Relaxed structures: Fm-3m Al(111) on P-3m1 MgBr2(0001)

13 cells of Al(111) on 7 of MgBr2(0001), with [4-1-3] along [5-4-10]; the film is strained by −0.2% and −0.2% in the plane and +0.3% along its normal. The learned potential PET-MAD placed the film on the substrate, for up to three pairs of terminations. DFT then relaxed up to 6 Å on each side of the interface, with the rest of the substrate held and the rest of the film rigid, and the same atoms of each slab alone.

The interface (Al78Br42Mg21), relaxed in r2SCAN+rVV10:
141
Lattice="-1.9118 9.9341 0 -7.6472 -6.6227 0 0 0 44.8" pbc="T T F"
Br -7.645 -2.206 7.137
Br -3.822 -2.206 7.137
Br -5.733 1.105 7.137
Br -1.91 1.105 7.137
Br -7.645 4.416 7.137
Br -3.822 4.416 7.137
Br -1.91 7.728 7.137
Mg -5.735 -3.309 8.64
Mg -7.647 0.002 8.64
Mg -3.823 0.002 8.64
Mg 0 0.002 8.64
Mg -5.735 3.314 8.64
Mg -1.912 3.314 8.64
Mg -3.823 6.625 8.64
Br -7.645 -4.414 10.135
Br -5.733 -1.102 10.135
Br -1.909 -1.103 10.135
Br -7.645 2.209 10.135
Br -3.821 2.209 10.135
Br -5.733 5.52 10.135
Br -1.909 5.52 10.135
Br -7.647 -2.208 13.395
Br -3.824 -2.208 13.395
Br -5.735 1.104 13.395
Br -1.912 1.104 13.395
Br -7.647 4.415 13.395
Br -3.824 4.415 13.395
Br -1.912 7.727 13.395
Mg -5.735 -3.311 14.892
Mg -7.647 0 14.892
Mg -3.824 0 14.892
Mg 0 0 14.892
Mg -5.735 3.311 14.892
Mg -1.912 3.311 14.892
Mg -3.824 6.623 14.892
Br -7.647 -4.415 16.389
Br -5.735 -1.104 16.389
Br -1.912 -1.104 16.389
Br -7.647 2.208 16.389
Br -3.824 2.208 16.389
Br -5.735 5.519 16.389
Br -1.912 5.519 16.389
Br -7.648 -2.21 19.559
Br -3.822 -2.209 19.558
Br -5.736 1.105 19.559
Br -1.911 1.104 19.558
Br -7.648 4.416 19.56
Br -3.824 4.415 19.56
Br -1.914 7.728 19.558
Mg -7.649 -0.001 21.05
Mg -5.735 -3.311 21.056
Mg -3.823 0 21.051
Mg 0 0 21.057
Mg -5.736 3.312 21.057
Mg -1.913 3.311 21.057
Mg -3.823 6.622 21.057
Br -7.647 -4.415 22.556
Br -5.736 -1.103 22.551
Br -1.912 -1.102 22.555
Br -7.649 2.208 22.554
Br -3.823 2.206 22.554
Br -5.736 5.519 22.554
Br -1.911 5.519 22.553
Al -7.64 -4.748 26.225
Al -3.231 -2.706 26.222
Al -6.022 -2.457 26.226
Al -1.611 -0.411 26.225
Al -4.404 -0.159 26.23
Al -7.201 0.092 26.233
Al -2.783 2.132 26.222
Al -5.584 2.384 26.223
Al -8.382 2.639 26.227
Al -1.166 4.422 26.223
Al -3.963 4.677 26.217
Al -6.762 4.928 26.222
Al -2.349 6.973 26.224
Al -6.18 -4.064 28.549
Al -1.328 2.813 28.549
Al -4.121 3.07 28.547
Al -6.916 3.324 28.548
Al -2.505 5.36 28.547
Al -5.297 5.616 28.546
Al -3.681 7.907 28.549
Al -4.561 -1.772 28.55
Al -7.358 -1.517 28.551
Al -0.152 0.266 28.55
Al -2.944 0.521 28.551
Al -5.739 0.777 28.551
Al -8.536 1.03 28.55
Al -4.712 -3.393 30.819
Al -7.506 -3.138 30.819
Al -3.094 -1.101 30.819
Al -5.888 -0.846 30.819
Al -8.682 -0.591 30.819
Al -1.476 1.192 30.819
Al -4.27 1.447 30.819
Al -7.065 1.701 30.819
Al -2.653 3.739 30.819
Al -5.447 3.994 30.819
Al -8.241 4.249 30.819
Al -3.829 6.286 30.819
Al -2.212 8.579 30.819
Al -7.653 -4.752 33.124
Al -3.241 -2.714 33.124
Al -6.035 -2.459 33.124
Al -1.623 -0.421 33.124
Al -4.418 -0.167 33.124
Al -7.212 0.088 33.124
Al -2.8 2.126 33.124
Al -5.594 2.381 33.124
Al -8.388 2.635 33.124
Al -1.182 4.418 33.124
Al -3.976 4.673 33.124
Al -6.771 4.928 33.124
Al -2.359 6.965 33.124
Al -6.178 -4.073 35.424
Al -4.561 -1.781 35.424
Al -7.355 -1.526 35.424
Al -0.149 0.257 35.424
Al -2.943 0.512 35.424
Al -5.737 0.767 35.424
Al -8.531 1.021 35.424
Al -1.325 2.804 35.424
Al -4.119 3.059 35.424
Al -6.914 3.314 35.424
Al -2.502 5.352 35.424
Al -5.296 5.606 35.424
Al -3.678 7.899 35.424
Al -4.706 -3.399 37.745
Al -7.5 -3.145 37.745
Al -3.088 -1.107 37.745
Al -5.882 -0.852 37.745
Al -8.676 -0.597 37.745
Al -1.47 1.185 37.745
Al -4.265 1.44 37.745
Al -7.059 1.695 37.745
Al -2.647 3.733 37.745
Al -5.441 3.987 37.745
Al -8.235 4.242 37.745
Al -3.823 6.28 37.745
Al -2.206 8.572 37.745

The strained slab of Fm-3m Al(111) alone (Al78), relaxed in r2SCAN+rVV10:
78
Lattice="-1.9118 9.9341 0 -7.6472 -6.6227 0 0 0 25.6" pbc="T T F"
Al -7.63 -4.74 7.046
Al -3.218 -2.702 7.046
Al -6.013 -2.448 7.046
Al -1.601 -0.41 7.046
Al -4.395 -0.155 7.046
Al -7.189 0.1 7.046
Al -2.777 2.137 7.046
Al -5.571 2.392 7.046
Al -8.366 2.647 7.046
Al -1.16 4.43 7.046
Al -3.954 4.684 7.046
Al -6.748 4.939 7.046
Al -2.336 6.977 7.046
Al -6.174 -4.055 9.374
Al -4.556 -1.763 9.374
Al -7.35 -1.508 9.374
Al -0.144 0.275 9.374
Al -2.938 0.53 9.374
Al -5.732 0.784 9.374
Al -8.527 1.039 9.374
Al -1.32 2.822 9.374
Al -4.115 3.077 9.374
Al -6.909 3.331 9.374
Al -2.497 5.369 9.374
Al -5.291 5.624 9.374
Al -3.673 7.916 9.374
Al -4.702 -3.381 11.648
Al -7.497 -3.126 11.648
Al -3.085 -1.088 11.648
Al -5.879 -0.833 11.648
Al -8.673 -0.579 11.648
Al -1.467 1.204 11.648
Al -4.261 1.459 11.648
Al -7.055 1.714 11.648
Al -2.643 3.752 11.648
Al -5.438 4.006 11.648
Al -8.232 4.261 11.648
Al -3.82 6.299 11.648
Al -2.202 8.591 11.648
Al -7.644 -4.739 13.952
Al -3.232 -2.701 13.952
Al -6.026 -2.447 13.952
Al -1.614 -0.409 13.952
Al -4.408 -0.154 13.952
Al -7.202 0.101 13.952
Al -2.791 2.138 13.952
Al -5.585 2.393 13.952
Al -8.379 2.648 13.952
Al -1.173 4.431 13.952
Al -3.967 4.686 13.952
Al -6.761 4.94 13.952
Al -2.349 6.978 13.952
Al -6.169 -4.06 16.252
Al -4.551 -1.768 16.252
Al -7.346 -1.513 16.252
Al -0.139 0.27 16.252
Al -2.934 0.524 16.252
Al -5.728 0.779 16.252
Al -8.522 1.034 16.252
Al -1.316 2.817 16.252
Al -4.11 3.072 16.252
Al -6.904 3.326 16.252
Al -2.492 5.364 16.252
Al -5.287 5.619 16.252
Al -3.669 7.911 16.252
Al -4.696 -3.387 18.573
Al -7.491 -3.132 18.573
Al -3.079 -1.094 18.573
Al -5.873 -0.84 18.573
Al -8.667 -0.585 18.573
Al -1.461 1.198 18.573
Al -4.255 1.453 18.573
Al -7.049 1.707 18.573
Al -2.638 3.745 18.573
Al -5.432 4 18.573
Al -8.226 4.255 18.573
Al -3.814 6.292 18.573
Al -2.196 8.585 18.573
